Relaxed structures: R-3m KLaO2(10-14) on P4/nmm SnO(001)

1 cell of KLaO2(10-14) on 2 of SnO(001), with [1-210] along [100]; the film is strained by +2.5% and +1.2% in the plane and −1.1% along its normal. The learned potential PET-MAD placed the film on the substrate, for up to three pairs of terminations. DFT then relaxed up to 6 Å on each side of the interface, with the rest of the substrate held and the rest of the film rigid, and the same atoms of each slab alone.

The interface (7 K, 7 La, 34 O and 20 Sn atoms), relaxed in r2SCAN+rVV10:
68
Lattice="3.7972 0 0 0 7.5945 0 0 0 56" pbc="T T F"
Sn 3.792 1.901 7.523
Sn 3.792 5.698 7.523
O 3.792 0.004 8.685
O 1.893 1.902 8.685
O 3.792 3.801 8.685
O 1.893 5.699 8.685
Sn 1.894 0.003 9.837
Sn 1.894 3.801 9.837
Sn 0 1.899 12.429
Sn 0 5.696 12.429
O 0 0 13.58
O 1.899 1.899 13.58
O 0 3.797 13.58
O 1.899 5.696 13.58
Sn 1.899 0 14.732
Sn 1.899 3.797 14.732
Sn 0 1.899 17.199
Sn 0 5.696 17.199
O 0 0 18.351
O 1.899 1.899 18.351
O 0 3.797 18.351
O 1.899 5.696 18.351
Sn 1.899 0 19.503
Sn 1.899 3.797 19.503
Sn 0 1.899 21.97
Sn 0 5.696 21.97
O 0 0 23.122
O 1.899 1.899 23.122
O 0 3.797 23.122
O 1.899 5.696 23.122
Sn 1.899 0 24.273
Sn 1.899 3.797 24.273
Sn 0.003 1.9 26.806
Sn 0.003 5.695 26.799
O 0.004 0 27.948
O 1.902 5.694 27.944
O 1.902 1.903 27.959
O 0.004 3.798 27.956
Sn 1.902 3.8 29.106
Sn 1.902 7.592 29.107
O 0.029 2.294 32.73
K 1.93 0.036 32.751
La 1.927 3.739 32.816
O 0.029 5.377 32.972
O 1.928 4.027 35.138
La 0.029 5.649 35.333
K 0.029 1.836 35.388
O 1.928 7.218 35.533
O 0.031 5.874 37.772
K 1.927 3.67 37.963
La 1.928 7.464 37.96
O 0.027 1.462 38.148
O 1.929 0.129 40.378
La 0.029 1.719 40.566
K 0.029 5.519 40.569
O 1.926 3.312 40.753
O 0.031 1.979 42.983
La 1.928 3.569 43.171
K 1.927 7.369 43.174
O 0.027 5.162 43.359
O 1.929 3.801 45.587
K 0.029 1.61 45.746
La 0.027 5.367 45.807
O 1.927 6.987 45.999
O 0.029 5.625 48.141
La 1.928 7.294 48.308
O 0.026 1.127 48.37
K 1.931 3.395 48.457

The strained slab of R-3m KLaO2(10-14) alone (7 K, 7 La and 14 O atoms), relaxed in r2SCAN+rVV10:
28
Lattice="3.7972 0 0 0 7.5945 0 0 0 28.8" pbc="T T F"
K 1.935 7.592 6.53
O 0.032 2.263 6.597
La 1.931 3.699 6.666
O 0.032 5.348 6.807
O 1.932 3.995 8.964
K 0.034 1.794 9.227
La 0.033 5.624 9.16
O 1.932 7.185 9.361
O 0.035 5.832 11.606
K 1.931 3.628 11.797
La 1.932 7.422 11.794
O 0.031 1.421 11.982
O 1.933 0.088 14.212
La 0.034 1.678 14.4
K 0.033 5.478 14.403
O 1.93 3.27 14.588
O 0.035 1.938 16.817
La 1.932 3.528 17.006
K 1.931 7.328 17.008
O 0.031 5.12 17.193
O 1.933 3.76 19.421
K 0.033 1.569 19.58
La 0.031 5.325 19.641
O 1.931 6.946 19.833
O 0.034 5.584 21.976
La 1.932 7.253 22.143
O 0.03 1.086 22.204
K 1.935 3.354 22.291
